Relaxed point defects in Ba3Nb6Si4O26 (P31m)

Each is one defect in a periodic cell, named by the atoms that it adds and removes. Nearby atoms may have rearranged, and its site needn't be the most stable one. Unless it was free, the lattice is the bulk crystal's, which may come from another functional.

Ba in place of one O atom (Ba10Nb18O77Si12, charge +4), loosely relaxed in r2SCAN:
117
Lattice="9.0224 0 -7.8255 -4.5112 7.8137 -7.8255 4.5112 7.8137 7.8255" pbc="T T T"
Nb 2.371 7.814 -13.764
Nb 5.582 5.914 -13.586
Nb 5.581 9.713 -13.586
O 5.967 5.791 -11.765
O 1.833 7.812 -11.837
O 5.964 9.837 -11.765
Nb 2.313 7.813 -10.071
O 3.692 6.418 -10.03
O 3.69 9.209 -10.03
O 6.169 7.814 -9.887
Nb 5.547 5.936 -9.714
Nb 5.545 9.691 -9.713
O 5.09 3.979 -9.634
O 5.09 11.648 -9.63
O 7.589 5.461 -9.502
O 0.958 6.388 -9.517
O 0.955 9.237 -9.52
O 7.586 10.165 -9.506
Ba 2.749 4.627 -7.883
Ba -0.948 7.814 -7.929
O 2.533 7.814 -7.869
Ba 2.748 11.001 -7.881
Ba 7.23 3.137 -7.847
O 5.467 6.045 -7.849
O 5.462 9.579 -7.849
Ba 7.231 12.492 -7.847
Ba 8.028 7.813 -7.723
O 5.467 1.44 -6.215
O 0.631 3.838 -6.25
O 5.05 4 -6.186
O 7.553 5.442 -6.183
O -1.425 5.453 -6.218
O -1.425 10.172 -6.217
O 7.552 10.183 -6.187
O 5.052 11.625 -6.186
O 0.629 11.791 -6.249
O 5.472 14.183 -6.217
O 9.609 3.829 -6.113
Nb 2.465 7.813 -6.073
O 9.607 11.798 -6.113
O 0.923 6.474 -5.811
O -2.838 7.814 -5.839
O 0.923 9.154 -5.816
O 8.226 1.408 -5.689
Nb 5.617 5.904 -5.676
O 6.087 7.812 -5.713
Nb 5.616 9.721 -5.676
O 8.228 14.222 -5.69
Si 4.527 2.594 -5.557
Si 9.044 5.251 -5.556
O 3.681 6.407 -5.631
O 3.681 9.218 -5.627
Si 9.042 10.376 -5.558
Si 4.531 13.033 -5.556
Si 0.018 5.142 -5.539
Si 0.019 10.485 -5.539
O 4.554 2.574 -3.955
O 9.044 5.326 -3.957
O 9.04 10.302 -3.959
O 4.561 13.054 -3.954
O 1.279 2.304 -3.922
O -0.168 4.991 -3.945
O 5.838 5.518 -3.908
Ba -0.99 7.814 -3.915
O 10.879 7.815 -3.912
O 5.839 10.107 -3.909
O -0.163 10.631 -3.944
O 1.28 13.321 -3.921
Si 4.538 2.597 -2.35
Si 9.043 5.26 -2.357
Si 9.04 10.368 -2.359
Si 0.009 5.144 -2.346
O 3.677 6.404 -2.252
O 3.678 9.218 -2.259
Si 0.009 10.484 -2.345
Si 4.54 13.03 -2.35
O 6.131 7.812 -2.203
O 0.909 6.485 -2.101
O 0.912 9.147 -2.09
Nb 11.414 7.816 -2.012
Nb 1.094 1.856 -1.935
Nb 5.6 5.959 -1.918
Nb 5.598 9.666 -1.918
Nb 1.095 13.773 -1.936
Nb 2.448 7.813 -1.833
O 3.059 2.361 -1.728
O 5.071 3.987 -1.711
O 7.565 5.435 -1.707
O 9.973 6.395 -1.669
O 9.968 9.231 -1.672
O 7.562 10.196 -1.709
O 5.071 11.639 -1.711
O 3.06 13.268 -1.731
O 0.639 3.864 -1.622
O 0.631 11.768 -1.622
O 1.003 1.746 -0.043
Ba 2.783 4.648 0.015
O 5.494 6.093 -0.042
O 2.538 7.813 -0.036
Ba 8.092 7.813 -0.012
O 11.605 7.816 -0.032
O 5.489 9.53 -0.044
Ba 2.781 10.979 0.013
O 1.007 13.88 -0.043
O 7.557 5.459 1.647
O 0.951 6.398 1.586
O 0.949 9.227 1.586
O 7.554 10.17 1.643
Nb 5.628 5.935 2.119
O 3.706 6.413 2.108
Nb 2.362 7.814 2.135
O 6.131 7.814 2.141
O 3.704 9.217 2.104
Nb 5.626 9.693 2.119
O 3.703 6.395 5.633
O 6.146 7.815 5.638
O 3.701 9.239 5.633

Ba in place of one O atom (Ba10Nb18O77Si12, charge +3, atomic moments summing to 0.5 μB), loosely relaxed in r2SCAN:
117
Lattice="9.0224 0 -7.8255 -4.5112 7.8137 -7.8255 4.5112 7.8137 7.8255" pbc="T T T"
Nb 5.631 5.869 -13.557
Nb 2.372 7.776 -13.612
Nb 5.659 9.594 -13.62
O 2.111 8.02 -11.78
O 5.616 9.828 -11.776
O 5.834 5.597 -11.744
O 3.748 6.434 -9.948
O 6.188 7.799 -9.91
O 3.671 9.328 -9.892
O 5.267 11.695 -9.875
Nb 5.621 5.917 -9.75
Nb 2.381 7.793 -9.71
Nb 5.649 9.625 -9.728
O 5.04 3.996 -9.578
O 7.57 5.397 -9.584
O 0.968 6.367 -9.591
O 0.873 9.189 -9.622
O 7.567 10.204 -9.559
Ba 7.207 3.125 -7.941
Ba 2.695 4.69 -7.868
Ba -0.888 7.785 -7.867
O 2.492 7.862 -7.856
O 5.479 9.673 -7.868
O 5.665 5.973 -7.825
Ba 8.127 7.844 -7.836
Ba 7.273 12.516 -7.845
Ba 2.704 10.918 -7.724
O 5.426 1.41 -6.162
O 0.595 3.833 -6.202
O 5.111 3.957 -6.163
O -1.47 5.386 -6.189
O 0.917 6.411 -6.224
O 9.951 6.466 -6.207
O 0.943 9.272 -6.192
O -1.472 10.186 -6.189
O 7.546 10.179 -6.216
O 5.08 11.645 -6.189
O 9.562 11.802 -6.179
O 3.054 13.254 -6.188
O 5.465 14.208 -6.162
O 8.195 1.481 -5.868
O 9.724 3.862 -5.894
O 7.569 5.321 -5.876
Nb 5.516 5.981 -5.761
O 3.658 6.393 -5.786
O -2.832 7.767 -5.818
O 6.132 7.81 -5.753
Nb 2.301 7.839 -5.692
O 3.713 9.198 -5.704
Nb 5.604 9.724 -5.696
O 8.243 14.225 -5.732
Si 4.463 2.585 -5.599
Si 0.026 5.217 -5.573
Si 0.002 10.436 -5.558
Si 9.016 10.398 -5.562
Si 4.527 13.03 -5.551
Si 9.126 5.29 -5.536
O 4.466 2.585 -3.972
O 0.054 5.249 -3.973
O 5.664 5.496 -3.96
O 0.001 10.421 -3.96
O 8.994 10.392 -3.963
O 4.52 13.017 -3.955
O 1.365 2.272 -3.926
Ba 7.232 3.096 -3.949
O 1.907 7.789 -3.909
O 10.92 7.761 -3.932
O 5.834 10.085 -3.922
O 1.319 13.41 -3.938
Si 0.038 5.237 -2.37
Si 9.13 5.293 -2.382
Si 0.023 10.432 -2.359
Si 9.006 10.405 -2.359
Si 4.518 13.012 -2.355
Si 4.459 2.584 -2.341
O 6.175 7.79 -2.209
O 3.704 9.207 -2.223
O 7.567 5.255 -2.091
O 3.674 6.357 -2.119
Nb 5.541 5.98 -1.974
Nb 11.449 7.872 -1.964
Nb 1.079 1.891 -1.946
Nb 2.362 7.837 -1.897
Nb 5.578 9.659 -1.917
Nb 1.081 13.786 -1.925
O 5.172 3.922 -1.783
O 3.02 2.444 -1.659
O 0.602 3.865 -1.734
O 0.912 6.42 -1.692
O 9.886 6.496 -1.694
O 0.935 9.262 -1.715
O 9.968 9.276 -1.717
O 7.543 10.189 -1.701
O 5.062 11.63 -1.711
O 0.57 11.816 -1.732
O 3.054 13.266 -1.714
O 5.677 6.006 -0.097
O 11.557 7.817 -0.071
O 0.952 1.858 -0.041
Ba 2.73 4.714 0.006
Ba 8.085 7.849 0.001
O 2.525 7.857 -0.02
O 5.474 9.523 -0.045
Ba 2.733 10.935 -0.029
O 0.99 13.865 -0.046
O 5.047 4.018 1.639
O 0.949 9.254 1.63
O 7.522 10.211 1.566
O 3.726 6.451 2.039
Nb 5.626 5.945 2.101
O 6.134 7.837 2.076
Nb 2.402 7.885 2.113
Nb 5.61 9.719 2.112
O 3.699 9.299 2.163
O 3.693 6.411 5.628
O 3.694 9.297 5.589
O 6.143 7.851 5.691

Nb in place of one O atom (Ba9Nb19O77Si12, charge +1), loosely relaxed in r2SCAN:
117
Lattice="9.0224 0 -7.8255 -4.5112 7.8137 -7.8255 4.5112 7.8137 7.8255" pbc="T T T"
Nb 5.578 5.941 -13.55
Nb 2.331 7.811 -13.524
Nb 5.587 9.672 -13.55
O 5.8 5.629 -11.732
O 1.944 7.806 -11.702
O 5.805 9.978 -11.735
O 6.229 7.809 -9.964
O 3.687 6.414 -9.866
O 3.69 9.22 -9.88
Nb 5.574 5.973 -9.726
Nb 2.316 7.822 -9.74
Nb 5.582 9.645 -9.72
O 5.127 3.985 -9.522
O 0.874 6.384 -9.502
O 0.875 9.256 -9.507
O 5.142 11.635 -9.54
O 7.554 5.379 -9.406
O 7.567 10.224 -9.415
Ba 7.245 3.078 -7.795
Ba 2.762 4.684 -7.83
O 5.513 6.096 -7.81
Ba -0.93 7.814 -7.849
Ba 8.123 7.813 -7.817
O 5.505 9.529 -7.809
Ba 2.762 10.95 -7.834
Ba 7.246 12.535 -7.793
O 2.24 7.835 -7.738
O 0.597 3.848 -6.257
O -1.532 5.347 -6.307
O -1.516 10.249 -6.303
O 0.596 11.763 -6.271
O 5.437 1.408 -6.179
O 3.04 2.389 -6.193
O 9.603 3.791 -6.188
O 5.094 3.974 -6.191
O 7.581 5.408 -6.183
O 9.952 9.251 -6.167
O 7.572 10.215 -6.185
O 5.1 11.651 -6.186
O 9.591 11.822 -6.179
O 3.043 13.227 -6.185
O 5.437 14.215 -6.178
Nb 2.538 7.82 -5.778
O 8.213 1.401 -5.7
Nb 5.649 5.918 -5.741
O 3.724 6.326 -5.658
O 0.729 6.465 -5.741
O -2.811 7.804 -5.743
O 6.153 7.815 -5.68
Nb 5.646 9.71 -5.723
O 8.208 14.216 -5.692
Si 4.521 2.597 -5.558
Si -0.137 5.086 -5.551
Si 9.061 5.183 -5.562
O 3.721 9.307 -5.604
Si 4.524 13.026 -5.551
O 0.72 9.189 -5.534
Si 9.043 10.438 -5.544
Si -0.158 10.571 -5.49
O 1.231 2.248 -3.96
O 4.518 2.593 -3.956
O -0.37 4.892 -3.967
O 9.087 5.193 -3.959
Nb 0.614 7.718 -3.995
O 11.031 7.796 -3.972
O -0.482 10.978 -3.967
O 1.236 13.381 -3.964
O 5.876 5.501 -3.92
O 5.898 10.131 -3.916
O 9.054 10.441 -3.941
O 4.525 13.03 -3.948
O 0.765 9.188 -2.491
Si 4.505 2.618 -2.351
Si -0.11 5.09 -2.383
Si 9.094 5.195 -2.356
Si -0.136 10.562 -2.447
O 0.797 6.455 -2.279
O 3.726 9.3 -2.254
Si 9.08 10.424 -2.339
Si 4.513 13.013 -2.342
O 3.728 6.368 -2.214
O 6.178 7.816 -2.219
Nb 2.554 7.833 -2.058
Nb 5.688 5.933 -1.982
Nb 5.678 9.696 -1.973
Nb 1.077 1.83 -1.936
Nb 11.433 7.806 -1.907
Nb 1.077 13.766 -1.933
O 3.019 2.417 -1.739
O 0.637 3.867 -1.675
O 5.078 3.992 -1.718
O 7.611 5.379 -1.722
O 9.964 6.399 -1.725
O 9.962 9.218 -1.728
O 7.604 10.235 -1.691
O 5.102 11.646 -1.707
O 0.645 11.731 -1.669
O 3.022 13.196 -1.736
O 2.111 7.889 -0.222
O 0.964 1.688 -0.061
Ba 2.755 4.705 -0.074
O 5.591 6.069 -0.081
O 5.555 9.543 -0.077
Ba 2.748 10.901 -0.06
O 0.957 13.921 -0.058
Ba 8.117 7.807 -0.011
O 11.584 7.808 -0.032
O 0.948 6.359 1.614
O 3.714 6.422 1.923
O 3.71 9.202 1.956
Nb 5.611 5.935 2.059
Nb 2.319 7.812 2.065
O 6.161 7.809 2.09
Nb 5.613 9.674 2.066
O 3.692 6.352 5.636
O 6.18 7.803 5.629
O 3.69 9.259 5.629

Nb in place of one O atom (Ba9Nb19O77Si12, charge +3), loosely relaxed in r2SCAN:
117
Lattice="9.0224 0 -7.8255 -4.5112 7.8137 -7.8255 4.5112 7.8137 7.8255" pbc="T T T"
Nb 5.604 5.872 -13.557
O 2.53 8.482 -11.805
O 5.889 5.811 -11.742
O 5.84 9.445 -11.747
O 3.727 6.41 -10.05
O 0.924 6.448 -9.921
Nb 2.366 7.79 -9.793
O 3.75 9.275 -9.839
Nb 5.575 5.892 -9.717
Nb 5.743 9.618 -9.688
O 7.551 10.434 -9.658
O 5.131 3.937 -9.637
O 6.218 7.824 -9.633
O 0.949 9.257 -9.592
O 7.547 5.454 -9.542
Ba 7.225 3.19 -7.897
Ba -0.802 7.836 -7.923
O 2.477 7.761 -7.931
O 5.529 9.99 -7.869
Ba 2.742 10.996 -7.874
Ba 2.728 4.692 -7.783
O 5.473 5.944 -7.844
Ba 7.285 12.494 -7.827
Ba 8.229 7.704 -7.735
O 0.927 6.41 -6.251
O 0.905 9.263 -6.259
O 5.431 1.437 -6.209
O 3.031 2.426 -6.158
O 0.552 3.83 -6.151
O 5.088 4.015 -6.181
O -1.495 5.427 -6.235
O 9.955 9.192 -6.174
O 7.556 10.181 -6.17
O 0.655 11.841 -6.181
O 8.159 1.466 -6.061
O 7.549 5.579 -6.061
O -2.874 7.779 -6.068
O -1.469 10.365 -6.123
O 5.157 11.758 -6.133
O 10.039 6.182 -6.008
Nb -3.329 9.589 -5.952
O 9.607 11.768 -6.047
Nb 6.837 15.576 -5.962
Nb 2.336 7.863 -5.767
O 6.038 7.88 -5.846
O 3.679 9.275 -5.827
Nb 5.565 5.967 -5.715
O 3.661 6.452 -5.732
Nb 5.6 9.773 -5.719
O 8.213 14.239 -5.669
Si 4.53 2.62 -5.569
Si -0.007 5.251 -5.599
Si 0.054 10.466 -5.571
O 5.365 14.33 -5.631
Si 9.029 10.342 -5.513
O 9.168 3.705 -5.385
Si 4.446 13.013 -5.42
Si 8.917 5.334 -5.184
Nb 8.421 2.181 -4.049
O 4.592 2.639 -3.967
O -0.05 5.353 -4.004
O 10.921 7.847 -3.954
O 0.117 10.4 -3.975
O 1.27 2.217 -3.916
O 5.763 5.579 -3.931
O 1.916 7.879 -3.946
O 5.751 10.103 -3.91
O 8.993 10.264 -3.919
O 4.168 12.729 -3.877
O 1.373 13.461 -3.89
Si 8.917 5.307 -2.756
O 9.178 3.672 -2.626
Si 4.533 2.632 -2.363
Si -0.02 5.269 -2.41
Si 0.068 10.445 -2.378
Si 9.02 10.339 -2.324
Si 4.447 12.989 -2.328
O 3.674 6.444 -2.176
O 6.11 7.873 -2.197
Nb 11.355 7.742 -2.132
O 3.649 9.275 -2.091
Nb 1.067 1.912 -2.007
Nb 2.345 7.838 -2.011
O 0.515 3.858 -1.856
O 7.565 5.543 -1.865
Nb 5.58 5.998 -1.921
O 10.042 6.139 -1.923
Nb 5.578 9.703 -1.916
Nb 1.087 13.778 -1.871
O 3.049 2.416 -1.761
O 0.714 11.778 -1.753
O 5.088 4.012 -1.712
O 0.923 6.396 -1.738
O 0.832 9.2 -1.685
O 9.917 9.155 -1.662
O 7.544 10.228 -1.672
O 5.096 11.698 -1.612
O 3.071 13.326 -1.546
Ba 2.723 4.715 -0.079
O 5.561 6.109 -0.055
O 1.031 2.195 -0.035
O 11.33 7.526 -0.015
O 2.417 7.735 -0.004
Ba 8.087 7.794 -0.008
O 5.516 9.56 -0.012
Ba 2.717 10.925 0.028
O 0.832 13.75 -0.013
O 7.582 5.466 1.583
Nb 2.402 7.763 1.966
Nb 5.66 5.938 2.14
O 3.759 6.401 2.104
O 6.175 7.837 2.086
O 3.714 9.183 2.092
Nb 5.612 9.695 2.056
O 3.726 6.393 5.61
O 3.688 9.145 5.809
O 6.125 7.861 5.87

Nb in place of one O atom (Ba9Nb19O77Si12, charge +5), loosely relaxed in r2SCAN:
117
Lattice="9.0224 0 -7.8255 -4.5112 7.8137 -7.8255 4.5112 7.8137 7.8255" pbc="T T T"
Nb 5.565 5.941 -13.592
Nb 2.325 7.814 -13.582
Nb 5.566 9.687 -13.59
O 5.846 5.468 -11.759
O 1.787 7.814 -11.753
O 5.844 10.158 -11.759
O 3.696 6.41 -10.043
O 6.11 7.813 -10.045
O 3.697 9.215 -10.042
Nb 5.591 5.934 -9.923
Nb 2.348 7.813 -9.923
Nb 5.59 9.692 -9.921
O 5.063 3.983 -9.536
O 7.544 5.452 -9.497
O 0.943 6.378 -9.476
O 0.941 9.249 -9.482
O 7.544 10.174 -9.499
O 5.063 11.644 -9.538
Ba 2.723 4.701 -7.888
O 5.491 6.075 -7.889
O 2.557 7.818 -7.89
Ba 8.022 7.814 -7.878
O 5.489 9.553 -7.89
Ba 2.723 10.92 -7.887
Ba 7.21 3.14 -7.817
Ba -0.934 7.814 -7.816
Ba 7.208 12.488 -7.818
O 5.426 1.423 -6.202
O 9.559 3.822 -6.195
O 5.083 3.99 -6.171
O 0.931 9.221 -6.153
O 5.083 11.637 -6.168
O 9.555 11.807 -6.195
O 5.429 14.203 -6.203
O 3.028 2.416 -6.09
O 0.513 3.837 -6.115
O 7.53 5.444 -6.142
O -1.486 5.479 -6.136
O 0.933 6.403 -6.149
O -1.487 10.148 -6.138
O 7.53 10.182 -6.144
O 0.51 11.789 -6.114
O 3.03 13.213 -6.087
Nb 5.563 5.965 -5.975
Nb 2.386 7.811 -6.006
Nb 5.561 9.661 -5.974
O 3.675 6.373 -5.78
O 6.128 7.813 -5.756
O 3.677 9.252 -5.782
O 8.188 1.402 -5.654
O -2.951 7.814 -5.653
Si 9.028 5.22 -5.577
Si 9.025 10.408 -5.576
O 8.19 14.227 -5.648
Si 4.551 2.607 -5.527
Si -0.013 5.261 -5.5
Si -0.013 10.363 -5.501
Si 4.553 13.021 -5.525
O 9.119 5.261 -3.978
O 5.648 5.671 -3.96
O 5.646 9.957 -3.959
O 9.115 10.371 -3.978
O 1.153 2.129 -3.913
O 4.589 2.582 -3.93
O 0.025 5.293 -3.899
O 2.173 7.828 -3.932
O 11.184 7.8 -3.941
O 0.026 10.33 -3.9
O 4.595 13.049 -3.929
O 1.152 13.497 -3.913
Si 9.065 5.216 -2.379
Si 9.063 10.413 -2.379
Si 4.51 2.566 -2.334
Si -0.002 5.226 -2.298
Si -0.002 10.4 -2.298
Si 4.512 13.063 -2.333
Nb 5.644 5.836 -2.143
Nb 2.249 7.815 -2.135
Nb 5.641 9.791 -2.142
Nb 1.039 1.845 -1.895
O 5.966 7.814 -1.912
Nb 11.393 7.815 -1.855
Nb 1.039 13.782 -1.897
O 3.017 2.357 -1.757
O 7.54 5.411 -1.82
O 7.539 10.219 -1.817
O 3.017 13.272 -1.759
O 0.568 3.833 -1.713
O 5.022 3.992 -1.712
O 9.928 6.411 -1.715
O 9.925 9.214 -1.72
O 5.024 11.637 -1.71
O 0.565 11.795 -1.715
O 0.931 6.408 -1.631
O 3.722 6.529 -1.642
O 3.723 9.102 -1.643
O 0.931 9.221 -1.627
O 1.008 1.75 0.02
Ba 2.673 4.523 -0.012
O 5.637 6.066 -0.021
Nb 4.539 7.814 -0.018
Ba 8.114 7.813 -0.019
O 11.556 7.812 0.024
O 5.638 9.56 -0.02
Ba 2.671 11.104 -0.012
O 1.01 13.876 0.022
O 0.929 6.4 1.568
O 3.726 6.527 1.604
O 3.724 9.099 1.604
O 0.929 9.227 1.574
O 5.965 7.813 1.871
Nb 5.647 5.83 2.097
Nb 2.245 7.813 2.087
Nb 5.647 9.795 2.097
O 3.666 6.375 5.742
O 6.107 7.814 5.714
O 3.663 9.255 5.737

Nb in place of one O atom (Ba9Nb19O77Si12, charge +7), loosely relaxed in r2SCAN:
117
Lattice="9.0224 0 -7.8255 -4.5112 7.8137 -7.8255 4.5112 7.8137 7.8255" pbc="T T T"
Nb 5.566 5.942 -13.568
Nb 5.566 9.686 -13.568
Nb 2.328 7.814 -13.542
O 5.866 5.427 -11.762
O 5.866 10.201 -11.761
O 1.715 7.812 -11.743
O 3.7 6.419 -10.071
O 6.103 7.813 -10.074
O 3.701 9.205 -10.069
Nb 5.589 5.935 -9.946
Nb 2.337 7.813 -9.949
Nb 5.589 9.692 -9.946
O 5.052 3.987 -9.534
O 7.559 5.479 -9.517
O 0.956 6.35 -9.465
O 0.955 9.276 -9.469
O 7.557 10.148 -9.516
O 5.05 11.638 -9.533
Ba 2.737 4.704 -7.902
O 5.503 6.093 -7.904
O 2.568 7.815 -7.92
Ba 7.987 7.813 -7.902
O 5.501 9.533 -7.904
Ba 2.739 10.921 -7.902
Ba 7.203 3.158 -7.808
Ba -0.934 7.814 -7.819
Ba 7.203 12.471 -7.809
O 5.423 1.436 -6.165
O 9.547 3.823 -6.198
O 5.066 4 -6.19
O 0.945 6.383 -6.171
O 0.944 9.242 -6.168
O 5.066 11.625 -6.187
O 9.544 11.806 -6.2
O 5.427 14.188 -6.168
O -1.487 5.484 -6.143
O 7.537 5.474 -6.139
Nb 2.379 7.813 -6.064
O -1.487 10.143 -6.146
O 7.536 10.151 -6.142
O 3.014 2.421 -6.011
Nb 5.555 5.973 -6.005
Nb 5.556 9.652 -6.005
O 3.017 13.209 -6.01
O 3.677 6.385 -5.805
O 3.678 9.238 -5.803
O 6.111 7.812 -5.724
O 8.191 1.395 -5.616
Si 9.027 5.22 -5.573
O -2.956 7.814 -5.627
Si 9.026 10.408 -5.576
O 8.191 14.233 -5.616
Si 4.561 2.63 -5.495
Si -0.011 5.245 -5.526
Si -0.012 10.382 -5.526
Si 4.565 12.996 -5.494
O 9.142 5.27 -3.981
O 5.595 5.627 -3.97
O 2.201 7.812 -3.97
O 5.593 9.998 -3.969
O 9.139 10.359 -3.983
O 1.068 2.169 -3.903
O 4.623 2.657 -3.902
O 0.054 5.254 -3.925
O 11.197 7.814 -3.91
O 0.051 10.374 -3.925
O 4.627 12.973 -3.901
O 1.072 13.457 -3.902
Si 9.073 5.21 -2.386
Si 9.07 10.418 -2.388
Si 4.513 2.589 -2.31
Si 0 5.214 -2.325
Si -0.002 10.416 -2.324
Si 4.514 13.039 -2.309
Nb 5.654 5.825 -2.187
Nb 2.235 7.814 -2.209
Nb 5.651 9.802 -2.186
O 5.897 7.813 -2.033
Nb 1.032 1.84 -1.861
O 7.522 5.4 -1.871
O 7.519 10.233 -1.871
Nb 1.032 13.79 -1.862
O 3.009 2.351 -1.769
Nb 11.395 7.815 -1.802
O 3.009 13.278 -1.772
O 0.56 3.832 -1.705
O 4.992 4.032 -1.658
O 0.964 6.411 -1.684
O 9.918 6.409 -1.706
O 0.965 9.22 -1.686
O 9.912 9.215 -1.712
O 4.991 11.596 -1.657
O 0.555 11.798 -1.704
O 3.687 6.57 -1.468
O 3.687 9.059 -1.467
O 1.005 1.743 0.034
Ba 2.64 4.488 -0.009
O 5.812 6.245 -0.02
Nb 4.682 7.813 -0.023
Ba 8.232 7.813 0.015
O 5.813 9.379 -0.021
Ba 2.638 11.14 -0.01
O 1.008 13.885 0.034
O 11.512 7.816 0.064
O 3.689 6.573 1.43
O 3.689 9.054 1.429
O 0.96 6.409 1.591
O 0.959 9.218 1.589
O 4.996 4.009 1.665
O 4.997 11.618 1.661
O 5.895 7.813 1.979
Nb 5.66 5.815 2.142
Nb 5.657 9.811 2.141
Nb 2.225 7.814 2.154
O 6.088 7.815 5.685
O 3.654 6.381 5.77
O 3.653 9.249 5.771

Nb in place of one O atom (Ba9Nb19O77Si12, charge -1), loosely relaxed in r2SCAN:
117
Lattice="9.0224 0 -7.8255 -4.5112 7.8137 -7.8255 4.5112 7.8137 7.8255" pbc="T T T"
Nb 5.575 5.88 -13.616
Nb 2.298 7.775 -13.594
O 5.78 5.508 -11.764
O 1.901 7.764 -11.77
O 6.238 10.409 -11.778
O 3.557 9.304 -10.17
O 6.2 7.757 -10.055
O 3.696 6.373 -9.985
Nb 5.727 9.6 -9.919
O 4.865 11.607 -9.917
Nb 5.578 5.888 -9.814
Nb 2.35 7.783 -9.758
O 7.538 5.357 -9.55
O 5.097 3.932 -9.534
O 0.912 6.387 -9.533
O 0.848 9.186 -9.526
O 7.606 10.248 -9.47
O 5.557 6.023 -7.871
O 2.561 7.864 -7.89
O 5.454 9.66 -7.91
Ba 2.759 10.924 -7.875
Ba 7.229 12.529 -7.885
Ba 7.288 3.095 -7.817
Ba 2.705 4.669 -7.845
Ba -0.937 7.824 -7.85
Ba 8.1 7.779 -7.807
O 5.373 1.382 -6.189
O 0.586 3.859 -6.179
O 5.162 3.959 -6.177
O -1.485 5.397 -6.179
O 0.892 6.427 -6.216
O 0.931 9.232 -6.2
O 9.901 9.19 -6.179
O -1.404 10.237 -6.247
O 7.529 10.209 -6.194
O 5.082 11.674 -6.203
O 9.584 11.757 -6.189
O 3.036 13.224 -6.209
O 5.402 14.206 -6.21
O 3.037 2.482 -6.145
O 0.626 11.809 -6.147
O 7.553 5.595 -5.983
O 10.003 6.318 -5.982
Nb 5.556 9.698 -5.892
O 9.354 3.811 -5.778
Nb 5.55 5.94 -5.783
O 3.641 6.374 -5.778
O 6.057 7.834 -5.785
Nb -3.302 9.604 -5.806
O -2.843 7.763 -5.652
Nb 2.333 7.825 -5.73
O 3.649 9.255 -5.731
O 8.197 14.202 -5.732
O 8.086 1.495 -5.599
Si 0.004 5.234 -5.565
Si 9.003 10.383 -5.557
Si 4.499 13.031 -5.56
Si 4.529 2.602 -5.547
Si 0.046 10.425 -5.549
Si 8.968 5.313 -5.224
O 0.019 5.257 -3.959
O 5.768 10.045 -3.979
O 9.018 10.386 -3.951
O 4.498 13.045 -3.954
O 1.263 2.197 -3.927
O 4.588 2.607 -3.938
Nb 8.647 2.668 -3.947
O 5.667 5.583 -3.938
O 1.94 7.808 -3.912
O 10.981 7.898 -3.912
O 0.061 10.376 -3.941
O 1.339 13.453 -3.917
Si 8.972 5.294 -2.636
Si -0.001 5.238 -2.352
Si 4.522 2.602 -2.327
Si 0.041 10.43 -2.333
Si 9.015 10.381 -2.345
Si 4.504 13.031 -2.346
O 6.092 7.829 -2.189
O 3.632 6.345 -2.11
O 3.666 9.245 -2.125
Nb 5.574 9.693 -2.079
Nb 1.081 1.919 -2.027
Nb 5.547 5.959 -1.98
Nb 11.407 7.832 -1.979
Nb 1.09 13.797 -1.982
O 7.542 5.539 -1.902
O 9.981 6.316 -1.87
Nb 2.357 7.813 -1.929
O 3.031 2.479 -1.72
O 0.611 3.887 -1.715
O 5.153 3.953 -1.693
O 0.841 6.445 -1.693
O 0.924 9.248 -1.674
O 9.888 9.188 -1.693
O 7.531 10.229 -1.73
O 5.078 11.659 -1.723
O 0.615 11.813 -1.732
O 3.047 13.244 -1.69
Ba 8.055 7.806 -0.066
O 0.966 1.89 0.022
Ba 2.699 4.722 0.035
O 5.549 6.062 -0.038
O 2.456 7.768 0.007
O 11.514 7.797 -0.03
O 5.55 9.587 -0.035
Ba 2.739 10.925 -0.026
O 0.993 13.861 -0.007
Nb 5.595 9.691 1.964
Nb 5.615 5.961 2.052
O 3.73 6.421 2.119
Nb 2.367 7.83 2.07
O 6.191 7.834 2.073
O 3.692 9.265 2.07
O 3.712 6.408 5.656
O 3.676 9.28 5.703
O 6.159 7.857 5.758
